Relaxed structures from a DFT study of a free-standing (112) film of 8 cation layers cut from tetragonal (P42/nmc) Hf0.5Zr0.5O2; indexed on a 3.6 × 3.6 × 5.2 Å cell, Hf and Zr in alternate planes, with 3 × (O added as a peroxide) on each face per 37 Å² cell

They can include metastable forms, forms that only their symmetry keeps from distorting, and reference structures, such as a clean host or a free molecule. Many lattices were held, and may come from another functional. Learned potentials proposed many of the starting structures, and made any amorphous part.

A film (8 Hf, 38 O and 8 Zr atoms), relaxed in r2SCAN+rVV10:
54
Lattice="5.0625 0 0 0 7.2434 0 0 0 30.2" pbc="T T F"
O 2.79 6.452 6.987
O 2.868 2.355 7.809
O 3.371 5.638 8.082
O 0.387 1.41 8.375
O 0.368 2.888 8.394
Zr 2.305 0.208 8.659
Hf 2.142 4.098 8.882
O 1.007 5.832 9
O 2.922 2.17 9.281
O 3.589 0.062 10.338
Hf 4.877 2.12 10.309
O 3.526 4.361 10.446
O 1.039 3.774 10.672
Zr 5.009 5.845 10.741
O 1.078 0.594 10.797
O 3.817 2.106 12.049
O 1.347 5.759 12.238
Hf 2.477 0.452 12.366
Zr 2.502 4.011 12.372
O 3.839 6.022 12.586
O 1.446 2.309 12.762
O 3.801 3.882 14.006
O 1.226 0.245 14.055
Zr 0.007 2.255 14.207
Hf 0.001 5.872 14.243
O 3.745 0.658 14.317
O 1.273 4.27 14.332
O 1.276 2.158 15.846
O 3.833 5.695 15.886
Zr 2.499 0.5 15.973
Hf 2.507 4.104 15.972
O 1.287 6.086 16.14
O 3.812 2.527 16.221
O 1.228 4.041 17.549
O 3.75 0.361 17.619
Zr 0.041 5.942 17.832
O 1.193 0.637 17.916
Hf 0.042 2.39 17.866
O 3.878 4.262 18.187
Hf 2.566 0.582 19.446
O 1.43 5.827 19.452
O 1.458 2.507 19.552
O 4.022 2.03 19.704
Zr 2.664 4.148 19.842
O 4.011 6.39 19.88
O 4.685 4.16 20.871
O 1.557 0.517 21.196
Hf 0.335 6.122 21.34
Zr 0.284 2.216 21.483
O 2.166 4.927 21.75
O 2.184 3.458 21.825
O 4.262 0.498 22.158
O 4.737 4.318 22.346
O 5.015 1.222 23.213

A film (8 Hf, 38 O and 8 Zr atoms), relaxed in r2SCAN+rVV10:
54
Lattice="5.0625 0 0 0 7.2434 0 0 0 30.9" pbc="T T F"
O 2.611 1.34 7.015
O 2.147 5.491 7.869
O 1.75 2.06 7.987
O 4.655 6.346 8.438
O 4.615 4.878 8.484
Zr 2.817 0.383 8.772
Hf 2.772 3.705 8.914
O 4 2.081 9.179
O 2.128 5.693 9.34
O 1.26 3.478 10.178
Zr 0.165 5.597 10.367
O 1.488 0.647 10.544
O 4.002 0.013 10.786
Hf 5.048 2.027 10.892
O 3.865 4.056 10.938
O 1.499 5.564 11.917
Hf 2.515 0.191 12.333
O 3.746 1.914 12.539
O 1.22 2.478 12.616
Zr 2.667 4.007 12.678
O 3.696 5.929 13.108
O 1.146 0.183 13.861
Zr 0.124 2.164 14.321
O 3.807 3.737 14.443
O 1.306 4.395 14.468
Hf 5 5.95 14.655
O 3.996 0.626 15.027
O 1.485 2.136 15.807
Hf 2.468 4.073 16.174
O 3.852 5.62 16.379
O 1.3 6.273 16.393
Zr 2.668 0.61 16.552
O 3.693 2.594 16.976
O 1.157 4.051 17.715
Zr 0.168 6.006 18.151
O 3.777 0.308 18.269
O 1.236 0.888 18.295
Hf 5.035 2.57 18.506
O 4.063 4.469 18.966
O 1.476 5.97 19.745
Hf 2.502 0.701 19.989
O 1.463 2.748 20.091
O 4.012 2.135 20.321
Zr 2.695 4.471 20.48
O 3.799 6.592 20.798
O 4.649 4.384 21.519
O 1.396 0.64 21.706
Zr 0.303 2.433 21.96
Hf 0.114 6.342 22.223
O 2.069 3.701 22.387
O 2.008 5.168 22.375
O 4.656 4.279 23
O 4.366 1.13 23.118
O 4.436 7.139 23.885
